Relaxed crystal structures

Fe3Si (Pm-3m), relaxed in PBE:
{"group": "Pm-3m", "cell": {"a": 3.572}, "sites": [["Si", "1a", 0, 0, 0], ["Fe", "3c", 0, 0.5, 0.5]]}

Fe2MnSi (P4/mmm), relaxed in r2SCAN:
{"group": "P4/mmm", "cell": {"a": 3.536, "c": 3.724}, "sites": [["Si", "1a", 0, 0, 0], ["Mn", "1c", 0.5, 0.5, 0], ["Fe", "2e", 0, 0.5, 0.5]]}

Fe2PdSi (F-43m), relaxed in r2SCAN:
{"group": "F-43m", "cell": {"a": 5.855}, "sites": [["Si", "4a", 0, 0, 0], ["Fe", "4b", 0.5, 0.5, 0.5], ["Fe", "4c", 0.25, 0.25, 0.25], ["Pd", "4d", 0.75, 0.75, 0.75]]}
